Relaxed surfaces of Ca2GaIr3 (R-3m)

Miller indices refer to the conventional cell with roughly a = 5.5 Å, c = 12.3 Å. A slab's termination, or an adsorbate's site, needn't be the most stable one. Unless it was free, the lattice is the bulk crystal's, which may come from another functional.

A (0001) slab (8 Ca, 4 Ga and 12 Ir atoms), relaxed in RPBE:
24
Lattice="5.5447 0 0 0 9.6037 0 0 0 23.4193" pbc="T T F"
Ga 0 0.027 7.673
Ca 2.772 1.646 8.002
Ca 0 6.334 8.074
Ir 0 1.75 9.54
Ir 1.463 4.003 9.602
Ir 4.082 4.003 9.602
Ir 1.471 8.769 9.551
Ir 4.073 8.769 9.551
Ir 2.772 6.372 9.664
Ca 2.772 1.585 11.248
Ca 0 6.41 11.163
Ga 0 3.249 11.676
Ga 2.772 7.955 11.743
Ca 0 0.015 12.171
Ca 2.772 4.794 12.256
Ir 0 4.832 13.755
Ir 1.31 7.202 13.818
Ir 4.235 7.202 13.818
Ir 1.301 2.435 13.868
Ir 4.244 2.435 13.868
Ir 2.772 9.455 13.88
Ca 2.772 4.871 15.345
Ca 0 9.558 15.418
Ga 2.772 1.573 15.746

A (0001) slab with N added as an adsorbate (8 Ca, 4 Ga, 12 Ir and 1 N atoms), relaxed in RPBE with the first 15 atoms held:
25
Lattice="5.5447 0 0 0 9.6037 0 0 0 23.4193" pbc="T T F"
Ga 0 0.027 6.423
Ca 2.772 1.646 6.752
Ca 0 6.334 6.824
Ir 0 1.75 8.29
Ir 1.471 8.769 8.301
Ir 4.073 8.769 8.301
Ir 1.463 4.003 8.352
Ir 4.082 4.003 8.352
Ir 2.772 6.372 8.414
Ca 0 6.41 9.913
Ca 2.772 1.585 9.998
Ga 0 3.249 10.426
Ga 2.772 7.955 10.493
Ca 0 0.015 10.921
Ca 2.772 4.794 11.006
Ir 1.325 2.428 12.607
Ir 4.221 2.429 12.608
Ir 0.001 4.755 12.6
Ir 1.437 7.233 12.646
Ir 4.109 7.233 12.645
Ir 2.772 9.556 12.626
N 0.001 6.388 13.719
Ca 0 0.004 14.169
Ca 2.774 4.798 14.176
Ga 2.773 1.625 14.544
